Relaxed structures from a DFT study of the reaction O-H* + AlEt3 → O-AlEt2* + C2H6 (first ligand exchange) on amorphous HfO2 with 6.7 OH per nm²

They can include metastable forms and reference structures, such as a clean host or a free molecule. Learned potentials proposed many of the starting structures, and made any amorphous part.

A slab (AlC4H23Hf28O63), relaxed in r2SCAN+rVV10 with the first 49 atoms held:
119
Lattice="11.0452 0 0 -0.3012 10.8186 0 0 0 30" pbc="T T F"
H 3.936 6.808 6
O 4.146 7.474 6.655
H 0.503 1.544 7.021
H 2.618 3.776 7.006
O 1.034 0.885 7.479
O 1.971 3.436 7.627
H 6.892 8.544 7.691
O 1.544 9.102 7.87
O 9.528 8.735 8.066
Hf 3.057 7.979 8.209
H 4.377 10.627 8.22
O 2.018 6.307 8.3
O 4.565 9.685 8.312
O 6.901 8.256 8.61
Hf -0.088 9.996 8.558
O 10.165 4.413 8.75
Hf 2.333 1.742 8.914
O 4.261 1.958 8.916
Hf 1.026 4.792 8.981
H 6.879 6.044 8.958
O 9.872 0.572 9.287
O 6.962 5.309 9.578
O 7.57 2.533 9.751
Hf 8.725 8.243 9.782
O 1.72 0.124 9.932
Hf 5.617 9.168 10.042
O 1.548 3.061 10.13
Hf 8.717 4.309 10.109
O 3.958 7.954 10.117
Hf 5.618 2.347 10.356
O 9.403 6.454 10.39
O 10.53 9.066 10.431
O 5.564 0.263 10.567
Hf 8.797 1.012 10.78
O 7.66 9.826 10.836
O 0.983 5.385 10.872
O 5.046 4.194 10.951
O 6.887 7.56 10.973
O 9.74 2.813 11.216
Hf 6.206 5.764 11.69
O 1.466 8.172 11.661
Hf 0.732 10.249 11.7
Hf -0.152 6.857 11.828
Hf 0.517 3.438 11.92
O 7.726 4.499 11.956
O 4.279 2.08 12.061
O 6.846 1.814 12.203
Hf 3.387 7.977 12.179
O 5.192 9.052 12.168
O 9.957 0.157 12.263
O 0.98 1.475 12.339
O 4.173 6.113 12.331
Hf 5.152 0.301 12.643
O 10.301 5.04 12.598
O 2.797 10.176 12.551
Hf 7.388 8.7 12.743
Hf 4.03 3.999 12.777
O 9.415 8.089 12.795
O 2.088 3.872 13.15
O 6.741 6.89 13.469
O 6.692 10.457 13.491
Hf 7.479 3.127 13.61
O 5.778 4.265 13.623
O 0.459 9.9 13.733
O 0.406 6.867 13.919
Hf 10.783 1.055 13.986
O -0.078 3.151 14.22
O 3.027 8.108 14.243
O 8.862 1.728 14.258
O 4.425 0.174 14.53
Hf 10.228 5.154 14.583
O 8.278 4.721 14.771
Hf 10.167 8.597 14.755
O 7.953 8.763 14.83
Hf 2.266 10.096 14.76
H 5.805 4.913 14.922
O 3.209 5.188 14.992
Hf 7.914 0.134 15.142
O 1.565 1.219 15.068
O 6.57 1.871 15.089
Hf 1.84 3.306 15.137
O 3.896 2.865 15.246
Hf 7.438 6.701 15.371
Hf 1.938 6.8 15.366
O 9.632 10.519 15.392
O 9.474 6.84 15.619
O 0.76 5.045 15.813
O 5.873 5.348 15.858
O 1.01 8.601 15.873
Hf 4.954 1.346 16.13
Hf 4.187 4.563 16.706
O 3.121 10.699 16.714
O 6.242 10.695 16.698
O 6.667 7.711 16.939
H 6.157 9.764 16.98
H 8.018 3.594 17.063
O 2.345 3.542 17.214
O 3.058 6.415 17.16
H 6.12 7.204 17.546
H 2.522 10.763 17.463
O 5.098 2.802 17.552
H 1.672 4.088 17.636
H 8.07 5.138 17.899
H 9.436 4.038 18.019
C 8.339 4.077 17.989
H 2.99 6.883 17.994
O 4.966 5.026 18.668
Al 5.703 3.373 19.149
C 7.671 3.443 19.217
H 8.033 2.41 19.328
H 4.757 5.717 19.295
H 2.836 2.178 19.59
H 8.009 3.95 20.13
H 2.808 3.702 20.443
C 3.168 2.67 20.508
C 4.694 2.615 20.66
H 5.008 1.57 20.792
H 2.635 2.202 21.343
H 4.989 3.104 21.598

A slab (AlC4H23Hf28O63), relaxed in r2SCAN+rVV10 with the first 49 atoms held:
119
Lattice="11.0452 0 0 -0.3012 10.8186 0 0 0 30" pbc="T T F"
H 3.936 6.808 6
O 4.147 7.473 6.655
H 0.503 1.544 7.021
H 2.618 3.776 7.005
O 1.034 0.885 7.479
O 1.971 3.436 7.627
H 6.892 8.544 7.691
O 1.544 9.102 7.87
O 9.528 8.735 8.066
Hf 3.057 7.979 8.209
H 4.377 10.627 8.22
O 2.018 6.307 8.3
O 4.565 9.685 8.312
O 6.901 8.257 8.61
Hf -0.088 9.996 8.559
O 10.165 4.413 8.75
Hf 2.333 1.742 8.914
O 4.261 1.958 8.916
Hf 1.026 4.792 8.981
H 6.879 6.044 8.958
O 9.872 0.572 9.287
O 6.962 5.309 9.578
O 7.571 2.533 9.751
Hf 8.725 8.243 9.782
O 1.72 0.124 9.932
Hf 5.617 9.168 10.042
O 1.548 3.061 10.13
Hf 8.717 4.309 10.109
O 3.958 7.954 10.117
Hf 5.618 2.347 10.356
O 9.403 6.454 10.389
O 10.53 9.066 10.431
O 5.564 0.263 10.567
Hf 8.797 1.012 10.78
O 7.66 9.826 10.836
O 0.983 5.385 10.872
O 5.046 4.194 10.951
O 6.887 7.56 10.973
O 9.74 2.813 11.216
Hf 6.206 5.764 11.69
O 1.466 8.172 11.661
Hf 0.733 10.249 11.7
Hf -0.152 6.857 11.828
Hf 0.517 3.438 11.92
O 7.726 4.499 11.956
O 4.279 2.079 12.061
O 6.846 1.814 12.203
Hf 3.387 7.977 12.179
O 5.192 9.052 12.168
O 9.954 0.163 12.262
O 0.98 1.472 12.336
O 4.175 6.118 12.321
Hf 5.16 0.303 12.636
O 10.291 5.038 12.585
O 2.798 10.181 12.556
Hf 4.027 4.005 12.784
O 9.401 8.098 12.815
Hf 7.378 8.676 12.759
O 2.083 3.865 13.139
O 6.756 6.869 13.462
O 6.699 10.447 13.499
Hf 7.487 3.134 13.589
O 5.795 4.28 13.591
O 0.453 9.907 13.729
O 0.401 6.867 13.912
Hf 10.779 1.054 13.978
O -0.084 3.149 14.198
O 8.855 1.728 14.274
O 3.027 8.122 14.26
O 4.448 0.15 14.537
Hf 10.259 5.159 14.569
O 8.3 4.717 14.809
H 5.765 4.977 14.825
Hf 10.176 8.596 14.759
Hf 2.262 10.077 14.757
O 3.217 5.232 14.909
O 7.899 8.726 14.909
O 6.537 1.883 15.023
Hf 7.901 0.148 15.146
O 1.555 1.226 15.065
Hf 1.841 3.295 15.121
O 3.903 2.899 15.163
Hf 7.498 6.641 15.387
Hf 1.948 6.802 15.423
O 9.608 10.511 15.38
O 9.523 6.832 15.629
O 0.774 5.02 15.797
O 5.832 5.425 15.758
O 0.991 8.633 15.856
Hf 4.91 1.403 16.052
Hf 4.15 4.739 16.662
O 3.127 10.742 16.693
O 6.588 0.096 16.779
O 2.411 3.533 17.166
O 2.919 6.418 17.175
O 7.033 7.117 17.305
H 6.112 10.137 17.323
O 5.089 2.94 17.499
H 2.582 10.733 17.484
H 1.752 4.033 17.665
H 7.649 7.628 17.835
H 4.915 9 17.896
H 5.763 6.193 18.186
H 5.623 3.08 18.284
O 4.969 5.662 18.44
H 0.554 5.415 18.575
Al 3.427 6.569 18.914
C 4.88 9.138 18.982
H 2.74 8.957 19.224
H 4.889 10.215 19.193
H 5.802 8.716 19.392
C 3.648 8.421 19.537
C 0.778 5.537 19.642
H 2.554 4.298 19.792
H 0.446 6.548 19.895
C 2.272 5.348 19.956
H 0.13 4.844 20.189
H 3.645 8.473 20.631
H 2.433 5.509 21.029
